Relaxed structures: F-43m AlAs(110) on Cmcm InVO4(112)

5 cells of AlAs(110) on 2 of InVO4(112), with [1-1-1] along [1-10]; the film is strained by +4.6% and −0.3% in the plane and −1.2% along its normal. The learned potential PET-MAD placed the film on the substrate, for up to three pairs of terminations. DFT then relaxed up to 6 Å on each side of the interface, with the rest of the substrate held and the rest of the film rigid, and the same atoms of each slab alone.

The interface (45 Al, 45 As, 28 In, 112 O and 28 V atoms), relaxed in r2SCAN+rVV10:
258
Lattice="-10.2185 0 0 3.745 -11.5856 0 0 0 50.4" pbc="T T F"
O -7.012 -2.663 6.781
O -1.902 -2.663 6.781
O -4.835 -1.657 8.054
O 0.274 -1.657 8.054
O -6.753 -10.12 8.213
O -1.643 -10.12 8.213
O -7.684 -7.438 8.228
O -2.574 -7.438 8.228
V -6.446 -2.239 8.203
V -1.336 -2.239 8.203
In -5.315 -11.535 8.78
In -0.205 -11.535 8.78
O -7.286 -0.916 8.919
O -2.176 -0.916 8.919
In -6.957 -5.762 9.014
In -1.848 -5.762 9.014
V -2.531 -8.985 9.082
V 2.578 -8.985 9.082
O -6.59 -3.778 9.313
O -1.481 -3.778 9.313
O -4.135 -9.63 9.474
O 0.974 -9.63 9.474
O -5.046 -6.351 9.617
O 0.063 -6.351 9.617
O -6.847 -8.675 10.517
O -1.737 -8.675 10.517
O -5.802 -11.441 10.882
O -0.692 -11.441 10.882
O -7.88 -5.539 10.926
O -2.771 -5.539 10.926
O -8.752 -2.518 11.044
O -3.643 -2.518 11.044
V -4.435 -6.042 11.148
V 0.674 -6.042 11.148
In -5.099 -9.484 11.431
In 0.01 -9.484 11.431
In -6.993 -3.624 11.446
In -1.883 -3.624 11.446
O -5.26 -4.815 11.887
O -0.151 -4.815 11.887
V -9.527 -1.309 11.875
V -4.417 -1.309 11.875
O -4.526 -7.5 12.116
O 0.583 -7.5 12.116
O -6.058 -1.871 12.241
O -0.949 -1.871 12.241
O -3.367 -10.261 12.402
O 1.743 -10.261 12.402
O -8.729 -0.96 13.283
O -3.62 -0.96 13.283
O -6.048 -9.378 13.44
O -0.939 -9.378 13.44
O -7.618 -3.754 13.558
O -2.509 -3.754 13.558
O -6.856 -6.429 13.749
O -1.747 -6.429 13.749
V -2.579 -9.927 13.822
V 2.53 -9.927 13.822
In -5.109 -7.567 14.196
In 0 -7.567 14.196
In -6.982 -1.774 14.196
In -1.873 -1.774 14.196
O -3.362 -8.706 14.643
O 1.747 -8.706 14.643
V -7.639 -5.208 14.57
V -2.53 -5.208 14.57
O -2.6 -11.38 14.834
O 2.509 -11.38 14.834
O -4.17 -5.756 14.952
O 0.939 -5.756 14.952
O -5.235 -2.588 15.109
O -0.125 -2.588 15.109
O -6.856 -4.861 16
O -1.747 -4.861 16
O -7.921 -1.693 16.157
O -2.812 -1.693 16.157
O -5.745 -7.655 16.274
O -0.636 -7.655 16.274
O -4.984 -10.33 16.466
O 0.125 -10.33 16.466
V -4.452 -2.242 16.539
V 0.657 -2.242 16.539
In -3.237 -11.468 16.913
In 1.873 -11.468 16.913
In -5.109 -5.675 16.913
In 0 -5.675 16.913
V -5.767 -9.109 17.287
V -0.657 -9.109 17.287
O -5.235 -1.021 17.36
O -0.125 -1.021 17.36
O -4.473 -3.695 17.551
O 0.636 -3.695 17.551
O -2.297 -9.658 17.669
O 2.812 -9.658 17.669
O -3.362 -6.489 17.825
O 1.747 -6.489 17.825
O -4.984 -8.762 18.716
O 0.125 -8.762 18.716
O -6.048 -5.594 18.873
O -0.939 -5.594 18.873
O -3.873 -11.556 18.991
O 1.236 -11.556 18.991
O -6.856 -2.645 19.182
O -1.747 -2.645 19.182
V -7.688 -6.143 19.255
V -2.579 -6.143 19.255
In -3.237 -9.576 19.629
In 1.872 -9.576 19.629
In -5.109 -3.784 19.629
In 0 -3.784 19.629
V -7.639 -1.424 20.003
V -2.53 -1.424 20.003
O -8.471 -4.922 20.076
O -3.362 -4.922 20.076
O -7.71 -7.596 20.267
O -2.6 -7.596 20.267
O -9.279 -1.973 20.385
O -4.17 -1.973 20.385
O -6.599 -10.39 20.542
O -1.49 -10.39 20.542
O -6.877 -1.057 21.424
O -1.735 -1.089 21.416
O -4.174 -9.456 21.569
O 0.93 -9.486 21.604
O -0.647 -3.905 21.719
O -5.717 -3.838 21.739
V -5.786 -10.053 21.943
O -4.967 -6.479 21.924
V -0.731 -10.009 21.977
O 0.172 -6.546 21.99
In 0.023 -1.941 22.318
In -5.086 -1.795 22.294
In 1.926 -7.688 22.37
In -3.254 -7.632 22.368
O -1.536 -8.773 22.731
O -6.562 -8.867 22.812
V -5.711 -5.262 22.774
V -0.63 -5.33 22.792
O -5.764 -11.538 22.906
O -0.835 -11.42 23.032
O -7.325 -5.86 23.219
O -8.437 -2.836 23.217
O -2.244 -5.934 23.275
O -3.396 -2.47 23.33
O -4.917 -4.921 24.198
O 0.209 -4.942 24.155
O -6.039 -1.772 24.19
O -0.899 -1.716 24.231
O -4.066 -7.723 24.426
O -3.451 -10.355 24.478
O 1.496 -7.838 24.457
V -7.605 -2.404 24.584
V -2.528 -2.23 24.721
O 1.999 -10.538 24.764
In -10.134 -0.026 24.94
In -1.671 -11.47 25.127
In -8.24 -5.745 25.133
O -0.548 -9.66 25.174
In -3.216 -5.671 25.218
V 1.055 -9.288 25.339
V -4.136 -9.167 25.39
O -2.319 -3.716 25.378
O -8.409 -1.185 25.375
O -7.337 -3.744 25.781
O -3.298 -1.141 25.891
O -5.682 -10.009 26.062
O -3.114 -8.894 26.691
O 0.923 -6.298 26.69
As -5.897 -7.268 27.533
Al -7.3 -3.02 27.511
As 0.482 -2.877 27.556
As -5.961 -0.776 27.575
Al -3.476 -0.674 27.617
As 1.275 -9.926 27.734
Al -6.456 -9.598 27.687
As -2.436 -5.627 27.72
Al 0.084 -5.279 27.78
Al -3.521 -7.748 28.035
As -6.047 -4.066 29.45
As -5.682 -11.068 29.531
Al -3.531 -4.148 29.453
Al -3.189 -11.151 29.559
Al 0.172 -8.718 29.628
Al -6.795 -6.401 29.612
As -2.6 -1.861 29.56
Al -0.097 -1.823 29.596
As -2.327 -8.887 29.781
As 0.937 -6.423 29.768
Al -6.625 -9.93 31.541
As -2.561 -5.263 31.502
Al -6.876 -2.993 31.542
Al -3.541 -0.691 31.543
As 1.067 -9.961 31.567
As -5.84 -7.592 31.565
Al -3.334 -7.603 31.618
Al -0.038 -5.251 31.635
As 0.83 -2.948 31.589
As -6.046 -0.691 31.567
As -5.746 -11.086 33.547
Al -3.226 -11.091 33.546
As -2.408 -8.769 33.547
Al 0.112 -8.774 33.546
Al -6.767 -6.457 33.546
As 0.93 -6.452 33.547
As -5.95 -4.135 33.547
Al -3.429 -4.14 33.546
As -2.611 -1.818 33.547
Al -0.091 -1.823 33.546
Al -6.666 -9.932 35.526
As 1.032 -9.928 35.526
As -5.848 -7.611 35.526
Al -3.327 -7.615 35.526
As -2.51 -5.293 35.526
Al 0.011 -5.298 35.526
Al -6.869 -2.981 35.526
As 0.829 -2.976 35.526
As -6.051 -0.659 35.526
Al -3.531 -0.664 35.526
As -5.746 -11.086 37.506
Al -3.226 -11.091 37.505
As -2.408 -8.769 37.506
Al 0.112 -8.774 37.505
Al -6.767 -6.457 37.505
As 0.93 -6.452 37.506
As -5.95 -4.135 37.506
Al -3.429 -4.14 37.505
As -2.611 -1.818 37.506
Al -0.091 -1.823 37.505
Al -6.675 -9.921 39.466
As 1.018 -9.909 39.496
As -5.862 -7.591 39.496
Al -3.337 -7.604 39.466
As -2.523 -5.274 39.496
Al 0.001 -5.287 39.466
Al -6.879 -2.97 39.466
As 0.815 -2.957 39.496
Al -3.54 -0.652 39.466
As -6.065 -0.64 39.496
As -5.736 -11.091 41.45
As -2.397 -8.774 41.45
As 0.941 -6.456 41.45
As -5.939 -4.139 41.45
As -2.6 -1.822 41.45
Al -3.215 -11.092 41.542
Al 0.124 -8.775 41.542
Al -6.756 -6.458 41.542
Al -3.418 -4.141 41.542
Al -0.08 -1.824 41.542
Al -6.92 -9.583 42.945
Al -3.582 -7.266 42.945
Al -0.243 -4.949 42.945
Al -7.123 -2.632 42.945
Al -3.785 -0.315 42.945
As 0.959 -9.802 43.613
As -5.921 -7.485 43.613
As -2.582 -5.168 43.613
As 0.756 -2.851 43.613
As -6.124 -0.534 43.613

The strained slab of F-43m AlAs(110) alone (45 Al and 45 As atoms), relaxed in r2SCAN+rVV10:
90
Lattice="-10.2185 0 0 3.745 -11.5856 0 0 0 30.24" pbc="T T F"
As 0.981 -9.798 7.034
As -5.899 -7.481 7.034
As -2.56 -5.163 7.033
As 0.778 -2.846 7.034
As -6.103 -0.53 7.033
Al -6.899 -9.578 7.702
Al -3.56 -7.261 7.701
Al -0.221 -4.944 7.701
Al -7.101 -2.628 7.702
Al -3.764 -0.31 7.701
Al -3.193 -11.086 9.105
Al 0.145 -8.771 9.105
Al -6.736 -6.453 9.106
Al -3.396 -4.136 9.105
Al -0.057 -1.818 9.105
As -5.714 -11.086 9.196
As -2.375 -8.768 9.196
As 0.963 -6.453 9.196
As -5.917 -4.134 9.197
As -2.578 -1.818 9.195
As -5.841 -7.587 11.15
As 0.837 -2.952 11.15
As -6.043 -0.635 11.149
Al -6.654 -9.917 11.18
As 1.04 -9.904 11.151
Al -3.316 -7.599 11.179
As -2.501 -5.27 11.15
Al 0.025 -5.283 11.179
Al -6.856 -2.965 11.18
Al -3.517 -0.649 11.18
As -5.725 -11.08 13.141
Al -3.205 -11.085 13.141
As -2.387 -8.763 13.141
Al 0.133 -8.768 13.141
Al -6.746 -6.45 13.141
As 0.951 -6.446 13.141
As -5.929 -4.129 13.141
Al -3.408 -4.133 13.141
As -2.59 -1.812 13.141
Al -0.07 -1.816 13.141
Al -6.645 -9.926 15.12
As 1.053 -9.921 15.12
As -5.827 -7.604 15.12
Al -3.307 -7.609 15.12
As -2.489 -5.287 15.12
Al 0.032 -5.292 15.12
Al -6.848 -2.975 15.12
As 0.85 -2.97 15.12
As -6.03 -0.653 15.12
Al -3.51 -0.658 15.12
As -5.725 -11.08 17.1
Al -3.205 -11.085 17.1
As -2.387 -8.763 17.1
Al 0.133 -8.768 17.1
Al -6.746 -6.45 17.1
As 0.951 -6.446 17.1
As -5.929 -4.129 17.1
Al -3.408 -4.133 17.1
As -2.59 -1.812 17.1
Al -0.07 -1.816 17.1
Al -6.654 -9.915 19.061
As 1.039 -9.902 19.091
As -5.841 -7.585 19.091
Al -3.316 -7.598 19.061
As -2.502 -5.268 19.091
Al 0.022 -5.28 19.061
Al -6.858 -2.963 19.061
As 0.836 -2.951 19.091
As -6.044 -0.634 19.091
Al -3.519 -0.646 19.061
As -5.715 -11.084 21.044
As -2.376 -8.767 21.044
As 0.962 -6.45 21.044
As -5.918 -4.133 21.044
As -2.579 -1.816 21.044
Al -3.194 -11.086 21.136
Al 0.145 -8.769 21.136
Al -6.735 -6.452 21.136
Al -3.397 -4.135 21.136
Al -0.059 -1.818 21.136
Al -6.899 -9.577 22.54
Al -3.561 -7.26 22.54
Al -0.222 -4.943 22.54
Al -7.102 -2.626 22.54
Al -3.764 -0.308 22.54
As 0.98 -9.796 23.207
As -5.9 -7.479 23.207
As -2.561 -5.162 23.207
As 0.777 -2.845 23.207
As -6.103 -0.528 23.207
